Relaxed structures from a DFT study of one H2O molecule in amorphous SiO2 of ordinary density, built by bond switching

They can include metastable forms, forms that only their symmetry keeps from distorting, and reference structures, such as a clean host or a free molecule. Many lattices were held, and may come from another functional. Learned potentials proposed many of the starting structures, and made any amorphous part.

A cell of the film with one added H2O (2 H, 73 O and 36 Si atoms), relaxed in r2SCAN+rVV10:
111
Lattice="11.6134 0.1651 0.2211 0.1657 11.8812 -0.0289 0.2211 -0.0281 11.6669" pbc="T T T"
Si 5.765 10.842 0.491
O 10.489 6.227 0.674
Si 11.571 2.918 1.033
Si 1.072 9.692 0.992
O 11.622 8.644 1.073
Si 9.502 5.062 1.152
O 7.165 11.17 1.212
O 11.295 1.361 1.315
O 4.508 2.28 1.3
O 1.374 3.205 1.455
O 6.413 4.417 1.567
O 2.436 9.086 1.554
O 4.721 10.351 1.604
O 10.397 3.826 1.688
O 9.633 11.461 1.904
O 0.539 10.76 2.067
O 8.568 5.68 2.332
Si 10.883 0.212 2.367
Si 8.12 11.733 2.366
Si 3.713 9.426 2.459
O 7.744 1.448 2.605
O 4.326 7.953 2.751
Si 4.22 2.152 2.872
Si 7.166 5.046 2.86
Si 1.705 3.6 2.996
O 3.389 0.786 3.1
O 1.464 5.183 3.182
O 3.272 3.38 3.314
O 6.19 6.123 3.531
O 6.556 8.715 3.612
O 5.541 2.134 3.8
O 11.507 7.404 3.773
Si 5.48 7.541 3.799
O 3.329 10.222 3.843
O 7.812 10.978 3.777
O 10.81 0.794 3.86
Si 7.153 2.262 3.882
O 0.739 2.696 3.936
O 7.524 3.834 3.869
O 9.125 8.695 3.871
Si 1.029 6.296 4.245
Si 7.77 9.463 4.331
Si 3.161 11.766 4.357
Si 10.168 7.752 4.624
Si 0.266 1.313 4.659
O 2.245 7.198 4.796
O 1.491 0.262 4.855
O 9.521 6.318 5.12
O 7.831 1.603 5.183
O 4.838 7.541 5.279
O 0.349 5.495 5.509
O 3.998 0.267 5.593
Si 3.389 7.307 5.943
O 7.512 9.366 5.926
O 10.667 8.529 5.962
H 1.4 4.007 6.052
O 11.024 1.657 6.236
O 1.741 3.14 6.325
Si 10.412 5.561 6.268
O 10.014 4.06 6.575
Si 7.648 1.215 6.738
O 3.403 5.862 6.689
Si 4.804 0.41 6.978
O 6.06 1.46 7.007
O 3.116 8.552 6.965
O 8.106 11.551 7.114
Si 7.117 10.264 7.216
O 5.588 10.814 7.206
Si 10.228 2.611 7.262
H 1.751 3.161 7.293
Si 10.835 8.017 7.484
O 8.729 2.071 7.58
O 10.315 6.479 7.605
O 0.773 7.869 7.673
O 4.157 3.611 8.006
Si 3.88 5.199 8.076
O 3.836 0.951 8.157
Si 2.047 8.712 8.179
O 9.96 9.003 8.398
O 11.054 2.722 8.644
O 5.213 5.989 8.568
O 7.231 9.416 8.567
O 1.582 10.216 8.583
Si 3.609 2.372 8.903
O 2.013 2.617 9.026
O 2.726 5.457 9.206
Si 0.548 2.152 9.519
O 2.663 8.076 9.528
O 0.629 0.567 9.753
Si 0.839 10.864 9.888
Si 10.15 9.144 9.997
Si 5.655 6.25 10.111
Si 7.218 8.915 10.093
O 6.796 7.369 10.152
Si 2.803 6.66 10.3
O 10.914 10.532 10.274
O 4.3 2.393 10.358
O 11.075 7.879 10.414
O 6.297 4.904 10.679
O 8.709 9.105 10.707
O 4.297 6.624 10.952
O 6.175 9.698 11.022
O 11.814 3.101 11.103
O 1.595 10.402 11.242
O 1.576 6.506 11.336
O 5.325 0.248 11.396
O 6.778 2.501 11.381
Si 5.286 1.848 11.516
Si 7.146 4.046 11.728
O 8.726 4.435 11.663
Si 11.716 7.313 11.791

A cell of the film with one added H2O (2 H, 73 O and 36 Si atoms), relaxed in r2SCAN+rVV10:
111
Lattice="11.6134 0.1651 0.2211 0.1657 11.8812 -0.0289 0.2211 -0.0281 11.6669" pbc="T T T"
Si 5.815 10.799 0.388
O 10.489 6.251 0.608
Si 1.111 9.647 0.926
Si 11.605 2.836 1.023
O 11.646 8.614 1.032
Si 9.54 5.04 1.055
O 7.233 11.123 1.084
O 4.468 2.242 1.171
O 11.186 1.301 1.26
O 6.437 4.338 1.48
O 2.49 9.045 1.457
O 4.802 10.279 1.518
O 1.368 3.001 1.588
O 10.46 3.828 1.6
O 9.697 11.299 1.944
O 0.628 10.744 2.006
O 8.585 5.619 2.247
Si 8.165 11.635 2.283
Si 11.086 12.025 2.311
Si 3.776 9.352 2.355
O 7.854 1.361 2.501
O 4.359 7.864 2.639
Si 4.252 2.073 2.753
Si 7.193 4.965 2.771
O 3.383 0.727 3
Si 1.78 3.508 3.068
O 1.513 5.089 3.185
O 3.37 3.316 3.288
O 6.196 6.014 3.462
O 6.592 8.597 3.495
O 5.608 1.991 3.624
O 11.522 7.299 3.708
Si 5.499 7.444 3.7
O 3.408 10.143 3.748
O 7.775 10.888 3.678
O 10.904 0.787 3.821
Si 7.21 2.166 3.758
O 7.557 3.743 3.768
O 9.142 8.614 3.809
O 0.944 2.645 4.166
Si 1.053 6.224 4.216
Si 7.772 9.374 4.236
Si 3.22 11.68 4.259
Si 10.187 7.667 4.555
Si 0.354 1.215 4.67
O 2.262 7.165 4.719
O 1.557 0.131 4.829
O 7.866 1.51 5.071
O 9.546 6.239 5.087
O 4.856 7.486 5.181
O 4.083 0.214 5.462
O 0.385 5.47 5.503
O 7.483 9.293 5.826
Si 3.409 7.288 5.858
O 10.697 8.479 5.873
Si 10.458 5.507 6.239
O 11.161 1.609 6.27
Si 7.678 1.141 6.628
O 10.098 4.009 6.611
O 3.413 5.867 6.648
Si 4.835 0.369 6.878
O 6.097 1.41 6.91
O 3.138 8.552 6.856
O 8.125 11.475 7
Si 7.122 10.201 7.119
O 5.601 10.774 7.152
Si 10.271 2.533 7.264
Si 10.873 8.014 7.404
O 8.757 1.994 7.467
O 10.317 6.478 7.553
O 0.813 7.819 7.596
O 4.173 3.606 7.875
O 3.823 0.948 7.995
Si 3.924 5.193 8.014
Si 2.086 8.684 8.088
O 10.028 9.027 8.311
O 5.263 5.974 8.502
O 7.264 9.339 8.457
O 1.605 10.175 8.498
O 10.995 2.557 8.693
Si 3.589 2.363 8.755
O 2.007 2.653 8.84
H 11.124 5.687 8.977
H 0.955 5.088 9.116
O 2.806 5.439 9.192
O 2.741 8.053 9.419
Si 0.618 2.129 9.469
O 0.818 0.546 9.695
O 11.651 5.237 9.655
Si 0.902 10.85 9.813
Si 10.203 9.194 9.913
Si 5.72 6.234 10.043
Si 7.271 8.885 9.997
O 6.887 7.329 10.088
O 4.295 2.333 10.214
O 10.947 10.597 10.176
Si 2.877 6.681 10.262
O 11.136 7.947 10.351
O 6.332 4.873 10.603
O 8.753 9.137 10.603
O 0.398 2.828 10.896
O 4.378 6.647 10.893
O 6.208 9.667 10.903
O 1.625 10.332 11.163
O 5.341 0.205 11.316
O 6.77 2.46 11.273
O 1.654 6.56 11.302
Si 5.273 1.809 11.392
Si 7.175 3.992 11.639
O 8.756 4.382 11.583
Si 11.749 7.298 11.706

A cell of the film with one added H2O (2 H, 73 O and 36 Si atoms), relaxed in r2SCAN+rVV10:
111
Lattice="12.2998 -0.1893 0.2126 -0.1886 11.4573 0.0332 0.2144 0.0324 11.7593" pbc="T T T"
H 0.922 1.345 0.324
Si 1.775 5.152 0.408
O 5.441 11.359 0.353
O 2.449 6.611 0.596
O 6.737 9.042 0.625
O 8.206 -0.074 0.724
Si 9.821 -0.082 0.704
O 1.072 2.076 0.946
H 2.01 2.295 0.859
O 10.092 9.86 0.983
Si 6.121 7.595 1.062
Si 10.561 8.335 1.146
Si 6.643 10.602 1.099
O 2.835 4.142 1.189
O 0.326 5.06 1.155
O 4.617 7.807 1.603
Si 1.15 9.269 1.602
O 10.459 0.849 1.821
Si 3.172 7.188 1.936
O 12.006 8.353 1.875
O 9.553 7.546 2.115
O 1.182 10.792 2.161
O 7.012 6.991 2.267
O 2.227 8.398 2.444
O 6.268 10.653 2.668
Si 2.895 4.38 2.817
O 11.256 3.067 2.908
Si 12.261 4.308 2.854
O 3.307 5.953 3.003
Si 8.29 7.519 3.117
Si 10.946 1.514 3.19
O 1.381 4.111 3.335
Si 1.25 0.064 3.583
O 3.802 3.342 3.65
O 7.998 9.003 3.719
O 11.618 5.485 3.76
O 12.184 0.725 3.854
O 2.481 1.055 3.959
Si 6.833 10.077 4.067
O 9.706 1.399 4.198
O 8.571 6.536 4.351
Si 3.221 2.269 4.746
O 0.59 7.645 4.688
O 1.021 10.286 4.658
O 5.623 9.336 4.863
O 7.462 11.318 4.876
Si 8.508 1.177 5.217
O 7.6 2.536 5.244
Si 12.041 6.121 5.187
O 2.999 8.509 5.16
Si 1.409 8.876 5.324
O 4.486 1.692 5.599
O 2.216 3.044 5.758
O 0.63 5.256 5.833
Si 4.31 9.207 5.803
Si 9.093 6.29 5.858
O 10.688 6.526 5.983
O 8.816 4.733 6.197
O 3.777 10.677 6.181
Si 7.606 3.682 6.393
O 6.243 4.521 6.525
Si 1.145 3.927 6.582
Si 4.619 0.552 6.747
O 9.141 1 6.706
O 8.313 7.301 6.865
O 0.952 9.014 6.87
O 6.153 0.216 7.21
O 12.159 2.793 7.163
O 4.696 8.423 7.17
O 4.309 5.846 7.456
O 7.743 2.926 7.825
Si 5.376 4.723 7.874
O 7.671 9.658 7.92
O 3.733 0.962 8.038
O 1.821 4.356 8
Si 8.761 1.71 8.122
Si 4.017 7.285 8.112
O 4.663 3.348 8.247
O 2.431 7.369 8.235
Si 8.262 8.168 8.232
Si 1.27 8.463 8.342
Si 6.815 10.935 8.44
Si 11.638 2.241 8.595
O 11.997 0.669 8.766
O 10.053 2.385 8.79
O 9.724 8.085 8.902
O 8.05 0.57 9.022
Si 4.041 2.153 9.095
O 6.17 5.226 9.212
O 12.29 7.546 9.23
O 1.836 9.706 9.204
O 7.302 7.552 9.348
Si 1.602 3.794 9.502
O 4.697 7.363 9.586
O 5.761 10.562 9.617
O 2.666 2.602 9.804
O 12.386 3.045 9.794
Si 10.982 8.246 9.881
O 11.297 9.814 9.881
Si 6.123 6.67 9.959
Si 11.85 -0.13 10.158
O 5.12 1.598 10.168
Si 5.146 0.046 10.646
O 1.852 4.935 10.598
Si 1.977 10.415 10.634
O 0.984 0.085 10.734
O 3.419 11.069 10.8
O 10.655 0.481 11.059
O 10.775 7.717 11.406
O 6.311 6.609 11.559
O 1.774 9.333 11.801

A cell of the film with one added H2O (2 H, 73 O and 36 Si atoms), relaxed in r2SCAN+rVV10:
111
Lattice="12.2998 -0.1893 0.2126 -0.1886 11.4573 0.0332 0.2144 0.0324 11.7593" pbc="T T T"
Si 1.766 5.144 0.388
O 5.398 11.356 0.369
O 2.447 6.597 0.584
O 6.712 9.049 0.64
O 8.169 -0.071 0.713
Si 9.782 -0.106 0.712
O 10.037 9.829 0.972
O 0.313 5.039 1.136
Si 6.135 7.584 1.057
Si 6.609 10.608 1.109
O 2.779 4.095 1.159
Si 10.586 8.336 1.178
O 4.632 7.754 1.617
Si 1.189 9.291 1.591
O 10.393 0.788 1.878
Si 3.174 7.161 1.928
O 12.026 8.424 1.911
O 7.053 6.98 2.242
O 9.601 7.532 2.158
O 1.266 10.815 2.154
O 2.248 8.39 2.429
O 6.249 10.676 2.681
O 11.288 3.018 2.81
Si 2.873 4.336 2.781
Si 12.25 4.298 2.84
O 3.278 5.91 2.98
Si 8.306 7.526 3.12
Si 10.945 1.49 3.197
O 1.361 4.068 3.319
Si 1.283 0.042 3.588
O 3.793 3.312 3.621
O 7.991 9.017 3.685
O 12.232 0.731 3.801
O 11.595 5.452 3.758
O 2.504 1.022 3.998
Si 6.843 10.091 4.066
O 9.775 1.438 4.282
O 8.559 6.561 4.374
O 0.995 10.252 4.641
Si 3.245 2.259 4.748
O 0.627 7.595 4.681
O 5.639 9.36 4.883
O 7.499 11.334 4.859
Si 8.527 1.187 5.238
Si 12.037 6.097 5.181
O 3.009 8.527 5.175
O 7.628 2.547 5.255
Si 1.413 8.849 5.313
O 4.519 1.703 5.597
O 2.235 3.036 5.752
O 0.608 5.213 5.816
Si 4.324 9.225 5.819
Si 9.101 6.321 5.875
O 10.702 6.535 5.979
O 8.836 4.753 6.198
O 3.789 10.694 6.199
Si 7.624 3.708 6.391
O 6.253 4.536 6.507
Si 1.148 3.9 6.573
O 10.235 9.67 6.617
O 9.138 0.984 6.742
Si 4.644 0.57 6.755
H 11.191 9.618 6.771
H 9.994 10.595 6.78
O 8.32 7.302 6.899
O 0.901 9.014 6.851
O 6.177 0.234 7.219
O 12.182 2.741 7.161
O 4.701 8.432 7.181
O 4.308 5.853 7.44
O 7.751 2.95 7.824
Si 5.393 4.746 7.861
O 7.715 9.711 7.938
O 3.754 0.991 8.038
O 1.815 4.357 7.984
Si 8.758 1.737 8.148
Si 4.006 7.287 8.105
O 2.416 7.382 8.182
Si 8.289 8.208 8.239
O 4.695 3.369 8.254
Si 1.251 8.468 8.331
Si 6.831 10.959 8.463
Si 11.642 2.218 8.597
O 11.937 0.634 8.768
O 10.061 2.415 8.79
O 9.678 8 9.03
O 8.045 0.611 9.058
Si 4.066 2.177 9.101
O 6.2 5.267 9.181
O 12.278 7.548 9.222
O 1.816 9.711 9.188
O 7.225 7.648 9.303
Si 1.611 3.794 9.485
O 4.65 7.341 9.595
O 5.771 10.579 9.629
O 2.69 2.628 9.801
O 12.407 3.011 9.79
Si 6.115 6.707 9.936
Si 10.98 8.222 9.924
O 11.258 9.8 9.907
Si 11.83 -0.144 10.184
O 5.138 1.613 10.175
Si 5.137 0.059 10.648
O 1.821 4.947 10.577
Si 1.963 10.436 10.617
O 0.97 0.089 10.723
O 3.411 11.08 10.754
O 10.641 0.48 11.089
O 6.329 6.625 11.535
O 10.856 7.689 11.456
O 1.789 9.343 11.786

A cell of the film with one added H2O (2 H, 73 O and 36 Si atoms), relaxed in r2SCAN+rVV10:
111
Lattice="12.2998 -0.1893 0.2126 -0.1886 11.4573 0.0332 0.2144 0.0324 11.7593" pbc="T T T"
Si 1.814 5.139 0.369
O 5.384 11.345 0.368
O 8.158 -0.097 0.593
O 2.53 6.576 0.556
O 6.711 9.036 0.623
Si 9.762 -0.075 0.737
O 10.072 9.88 1.027
O 0.361 5.08 1.118
Si 6.142 7.582 1.074
Si 6.617 10.601 1.074
O 2.801 4.076 1.159
Si 10.556 8.357 1.169
Si 1.179 9.258 1.554
O 4.65 7.776 1.659
Si 3.195 7.16 1.915
O 12.023 8.376 1.851
O 10.184 0.818 1.983
O 1.243 10.779 2.123
O 7.072 6.971 2.236
O 9.59 7.566 2.175
O 2.228 8.354 2.403
O 11.346 3.007 2.705
O 6.324 10.697 2.653
Si 2.883 4.316 2.778
Si 12.269 4.31 2.805
O 3.314 5.897 2.974
Si 8.295 7.524 3.141
Si 10.921 1.532 3.204
O 1.369 4.089 3.311
Si 1.248 0.014 3.552
O 3.783 3.301 3.648
O 12.187 0.69 3.74
O 11.586 5.433 3.742
O 7.987 9.002 3.74
O 2.455 1.019 3.949
Si 6.888 10.15 4.065
H 4.598 6.439 4.327
O 9.846 1.647 4.38
O 8.572 6.527 4.366
O 0.979 10.234 4.615
Si 3.203 2.221 4.743
O 0.628 7.585 4.653
O 7.813 -0.064 4.752
O 5.287 6.888 4.843
O 5.658 9.559 4.921
O 3.015 8.506 5.117
Si 12.04 6.09 5.161
Si 8.566 1.264 5.256
O 7.593 2.581 5.287
Si 1.423 8.839 5.293
H 5.619 6.211 5.454
O 4.46 1.63 5.589
O 2.187 2.997 5.743
O 0.604 5.203 5.8
Si 4.349 9.16 5.785
Si 9.106 6.313 5.87
O 10.705 6.533 5.963
O 8.821 4.765 6.248
O 3.732 10.606 6.236
Si 7.605 3.724 6.437
Si 1.121 3.887 6.568
O 6.241 4.585 6.559
Si 4.593 0.49 6.747
O 9.12 1.035 6.764
O 0.947 8.971 6.834
O 8.336 7.337 6.867
O 6.144 0.199 7.199
O 12.137 2.765 7.183
O 4.71 8.416 7.188
O 4.279 5.843 7.513
O 7.719 2.97 7.871
Si 5.354 4.723 7.919
O 7.677 9.676 7.945
O 3.725 0.944 8.037
O 1.815 4.348 7.965
Si 4.014 7.306 8.14
Si 8.733 1.747 8.174
O 4.665 3.326 8.223
Si 8.265 8.186 8.245
O 2.43 7.41 8.281
Si 1.258 8.501 8.336
Si 6.805 10.947 8.448
Si 11.614 2.253 8.631
O 11.965 0.688 8.835
O 10.03 2.42 8.839
O 9.721 8.114 8.923
O 8.013 0.598 9.051
Si 4.037 2.137 9.085
O 1.784 9.78 9.165
O 6.145 5.211 9.256
O 7.302 7.529 9.336
O 12.276 7.614 9.251
Si 1.61 3.798 9.471
O 4.702 7.378 9.611
O 5.758 10.563 9.626
O 2.659 2.601 9.776
O 12.383 3.082 9.801
Si 10.965 8.292 9.916
Si 6.12 6.672 9.975
O 11.229 9.867 9.973
Si 11.85 -0.089 10.246
O 5.124 1.603 10.159
Si 5.132 0.05 10.643
O 1.879 4.942 10.559
Si 1.961 10.444 10.618
O 0.988 0.106 10.784
O 3.409 11.079 10.76
O 10.699 0.564 11.179
O 10.748 7.734 11.431
O 6.313 6.602 11.571
O 1.802 9.312 11.754

A cell of the film with one added H2O (2 H, 73 O and 36 Si atoms), relaxed in r2SCAN+rVV10:
111
Lattice="12.2998 -0.1893 0.2126 -0.1886 11.4573 0.0332 0.2144 0.0324 11.7593" pbc="T T T"
Si 1.751 5.142 0.343
O 5.403 11.361 0.369
O 2.437 6.594 0.527
O 6.714 9.053 0.646
Si 9.767 -0.135 0.748
O 8.156 -0.043 0.727
O 9.939 9.776 0.972
O 2.762 4.088 1.112
O 0.301 5.042 1.097
Si 6.115 7.601 1.08
Si 10.497 8.281 1.125
Si 6.608 10.612 1.115
Si 1.113 9.267 1.549
O 4.59 7.791 1.574
O 11.963 8.361 1.813
Si 3.144 7.166 1.88
O 10.395 0.687 1.956
O 9.543 7.477 2.142
O 1.146 10.778 2.154
O 6.979 7.018 2.315
O 2.181 8.367 2.381
O 11.32 2.978 2.742
Si 2.866 4.332 2.734
O 6.25 10.662 2.688
Si 12.245 4.286 2.797
O 3.276 5.907 2.922
Si 8.279 7.52 3.146
Si 10.947 1.481 3.22
O 1.357 4.081 3.283
Si 1.248 0.006 3.596
O 3.771 3.294 3.575
O 11.576 5.425 3.726
O 8.023 9.028 3.712
O 12.212 0.722 3.875
O 2.494 0.985 3.947
Si 6.863 10.101 4.073
O 9.759 1.54 4.284
O 8.534 6.559 4.4
O 1.001 10.213 4.648
Si 3.221 2.233 4.695
O 0.661 7.546 4.656
O 7.714 -0.102 4.806
O 5.669 9.373 4.906
Si 12.032 6.071 5.146
O 3.05 8.512 5.107
Si 8.523 1.223 5.238
O 7.581 2.557 5.275
Si 1.448 8.803 5.293
O 4.495 1.696 5.558
O 2.2 2.999 5.699
O 0.554 5.16 5.798
Si 4.328 9.227 5.802
Si 9.108 6.305 5.891
O 10.707 6.55 5.935
O 8.838 4.739 6.195
O 3.772 10.692 6.177
Si 7.612 3.716 6.412
Si 1.118 3.847 6.538
O 6.259 4.572 6.543
Si 4.622 0.573 6.726
O 9.138 1.019 6.729
O 1.019 8.916 6.845
O 8.362 7.32 6.911
O 12.169 2.673 7.148
O 6.154 0.245 7.197
O 4.678 8.45 7.179
O 4.315 5.881 7.525
O 7.749 2.959 7.849
O 1.791 4.324 7.942
Si 5.406 4.767 7.904
O 7.606 9.661 7.889
O 3.745 1.011 8.012
Si 8.749 1.727 8.14
Si 4.055 7.33 8.175
Si 8.309 8.229 8.248
O 4.707 3.385 8.272
O 2.478 7.416 8.396
Si 1.289 8.49 8.368
Si 6.8 10.952 8.433
Si 11.63 2.164 8.589
O 11.904 0.588 8.812
O 10.051 2.405 8.805
H 11.182 5.599 8.8
O 9.779 8.401 8.862
O 8.042 0.578 9.027
O 10.227 5.577 8.955
Si 4.07 2.178 9.091
O 6.238 5.269 9.217
O 12.281 7.577 9.221
O 1.784 9.801 9.168
H 10.032 4.692 9.296
O 7.447 7.566 9.422
Si 1.604 3.775 9.453
O 4.818 7.435 9.603
O 5.761 10.578 9.618
O 2.691 2.627 9.786
O 12.396 2.995 9.762
Si 10.979 8.264 9.916
Si 6.224 6.706 9.98
O 5.139 1.608 10.162
O 11.422 9.785 10.163
Si 11.87 -0.115 10.27
O 1.793 4.943 10.532
Si 5.143 0.057 10.647
Si 1.954 10.489 10.616
O 1.035 0.214 10.752
O 3.425 11.071 10.768
O 10.66 0.494 11.158
O 10.699 7.637 11.395
O 6.365 6.608 11.585
O 1.745 9.371 11.755

A cell of the film with one added H2O (2 H, 73 O and 36 Si atoms), relaxed in r2SCAN+rVV10:
111
Lattice="12.2998 -0.1893 0.2126 -0.1886 11.4573 0.0332 0.2144 0.0324 11.7593" pbc="T T T"
H 0.995 1.618 0.137
O 5.389 11.369 0.349
H 12.026 2.28 0.392
Si 1.739 5.146 0.411
O 8.16 -0.091 0.629
O 0.615 2.406 0.56
O 2.42 6.612 0.591
O 6.679 9.043 0.619
Si 9.77 -0.052 0.687
O 10.088 9.912 0.997
Si 6.082 7.589 1.058
Si 6.601 10.608 1.071
O 2.792 4.148 1.192
O 0.285 5.114 1.167
Si 10.548 8.38 1.153
O 4.591 7.779 1.634
Si 1.142 9.3 1.579
O 10.292 0.919 1.832
Si 3.128 7.182 1.939
O 11.989 8.406 1.886
O 9.539 7.589 2.117
O 1.207 10.836 2.119
O 7.008 6.99 2.241
O 2.207 8.423 2.424
O 6.271 10.693 2.647
Si 2.835 4.375 2.809
O 11.186 3.107 2.87
Si 12.216 4.336 2.853
O 3.221 5.956 3.02
Si 8.267 7.536 3.108
Si 10.885 1.554 3.176
O 1.32 4.089 3.332
Si 1.225 0.086 3.548
O 12.167 0.761 3.743
O 3.756 3.359 3.658
O 7.956 9.014 3.714
O 11.571 5.499 3.773
O 2.441 1.07 3.969
Si 6.807 10.105 4.052
O 9.721 1.43 4.264
O 8.553 6.557 4.345
O 0.949 10.303 4.613
O 0.551 7.664 4.673
Si 3.184 2.288 4.752
O 5.579 9.382 4.838
O 7.45 11.338 4.864
O 2.952 8.553 5.131
Si 8.485 1.194 5.235
O 7.578 2.554 5.248
Si 12.006 6.142 5.191
Si 1.361 8.905 5.297
O 4.451 1.71 5.601
O 2.178 3.056 5.769
O 0.606 5.283 5.83
Si 4.27 9.233 5.781
Si 9.063 6.317 5.858
O 10.658 6.548 5.994
O 8.779 4.76 6.199
O 3.739 10.697 6.186
Si 7.572 3.706 6.392
O 6.203 4.535 6.512
Si 1.109 3.951 6.582
Si 4.586 0.57 6.748
O 9.092 1.007 6.731
O 0.901 9.054 6.842
O 8.281 7.332 6.86
O 4.658 8.424 7.132
O 6.123 0.236 7.206
O 12.111 2.826 7.154
O 4.258 5.851 7.433
O 7.704 2.955 7.829
Si 5.33 4.736 7.859
O 7.649 9.69 7.922
O 3.697 0.974 8.039
O 1.776 4.379 8.003
Si 8.714 1.736 8.136
Si 3.968 7.295 8.078
O 4.624 3.36 8.238
O 2.38 7.387 8.181
Si 8.22 8.191 8.232
Si 1.227 8.488 8.309
Si 6.782 10.96 8.441
Si 11.593 2.27 8.582
O 11.96 0.701 8.754
O 10.01 2.411 8.797
O 9.672 8.092 8.923
O 8.002 0.602 9.041
Si 3.998 2.17 9.091
O 6.122 5.248 9.193
O 12.246 7.587 9.212
O 1.806 9.721 9.174
O 7.238 7.58 9.33
Si 1.561 3.816 9.506
O 4.636 7.376 9.558
O 5.726 10.579 9.612
O 2.618 2.615 9.787
O 12.335 3.076 9.786
Si 6.064 6.691 9.941
Si 10.943 8.278 9.879
O 11.23 9.854 9.868
Si 11.827 -0.103 10.145
O 5.079 1.617 10.164
Si 5.108 0.064 10.638
O 1.805 4.961 10.594
Si 1.949 10.422 10.607
O 0.968 0.1 10.701
O 3.387 11.073 10.781
O 10.667 0.539 11.078
O 10.762 7.765 11.412
O 6.254 6.622 11.541
O 1.736 9.339 11.77

A cell of the film with one added H2O (2 H, 73 O and 36 Si atoms), relaxed in r2SCAN+rVV10:
111
Lattice="12.2998 -0.1893 0.2126 -0.1886 11.4573 0.0332 0.2144 0.0324 11.7593" pbc="T T T"
O 9.28 2.964 0.292
Si 1.822 5.139 0.377
O 5.444 11.358 0.383
O 2.488 6.597 0.572
Si 9.819 -0.101 0.712
O 8.209 -0.045 0.728
H 10.082 3.278 0.731
O 6.746 9.054 0.654
O 9.992 9.796 0.893
O 0.361 5.025 1.118
Si 6.148 7.601 1.084
Si 10.57 8.324 1.129
Si 6.661 10.618 1.122
O 2.832 4.094 1.157
O 4.639 7.783 1.63
Si 1.18 9.296 1.578
O 10.515 0.648 1.933
Si 3.185 7.172 1.928
O 12.01 8.436 1.863
O 9.605 7.51 2.127
O 1.25 10.816 2.156
O 7.045 7.003 2.288
O 2.229 8.382 2.418
Si -0.001 4.463 2.607
O 11.338 2.987 2.726
O 6.314 10.671 2.697
Si 2.915 4.333 2.78
O 3.289 5.916 2.978
Si 8.336 7.517 3.123
Si 11.006 1.47 3.203
O 1.401 4.039 3.304
Si 1.324 0.037 3.6
O 3.833 3.318 3.632
O 11.639 5.417 3.748
O 8.065 9.009 3.717
O 12.296 0.765 3.869
O 2.57 1.003 3.98
Si 6.911 10.09 4.079
O 9.81 1.49 4.259
O 8.602 6.536 4.364
O 1.05 10.237 4.641
Si 3.287 2.246 4.744
O 0.672 7.582 4.663
O 5.708 9.356 4.894
O 7.579 11.329 4.869
O 3.074 8.511 5.131
Si 8.586 1.202 5.239
Si 12.086 6.081 5.165
O 7.653 2.542 5.269
Si 1.474 8.829 5.301
O 4.559 1.696 5.603
O 2.257 3.005 5.744
O 0.654 5.199 5.805
Si 4.373 9.213 5.802
Si 9.145 6.294 5.863
O 10.744 6.525 5.955
O 8.879 4.736 6.213
O 3.832 10.681 6.18
Si 7.662 3.694 6.412
O 6.303 4.538 6.542
Si 1.182 3.883 6.566
O 9.213 1.023 6.731
Si 4.683 0.551 6.75
O 1.02 8.964 6.846
O 8.38 7.305 6.88
O 6.216 0.208 7.217
O 12.201 2.748 7.167
O 4.74 8.425 7.17
O 4.36 5.85 7.476
O 7.798 2.939 7.847
Si 5.431 4.729 7.892
O 7.727 9.657 7.936
O 3.795 0.965 8.036
O 1.858 4.339 7.973
Si 8.811 1.721 8.145
Si 4.076 7.292 8.128
Si 8.326 8.171 8.249
O 4.726 3.349 8.251
O 2.492 7.372 8.27
Si 1.325 8.464 8.342
Si 6.873 10.935 8.457
Si 11.682 2.214 8.605
O 12.001 0.641 8.786
O 10.098 2.4 8.836
O 9.791 8.103 8.909
O 8.107 0.574 9.035
O 0.043 7.739 9.012
Si 4.102 2.153 9.099
O 6.223 5.23 9.23
O 1.863 9.729 9.184
O 7.378 7.543 9.368
Si 1.656 3.784 9.478
O 0.14 3.217 9.582
O 4.77 7.381 9.593
O 5.83 10.566 9.641
O 2.721 2.605 9.79
Si 11.042 8.238 9.901
Si 6.186 6.676 9.976
O 11.353 9.804 9.958
Si 11.904 -0.131 10.205
O 5.178 1.598 10.171
O 1.884 4.936 10.567
Si 2.014 10.441 10.619
Si 5.192 0.048 10.658
O 1.048 0.121 10.732
O 3.472 11.056 10.768
O 10.714 0.493 11.107
H 9.745 2.91 11.121
O 10.839 7.658 11.409
O 6.353 6.62 11.578
O 1.811 9.347 11.781
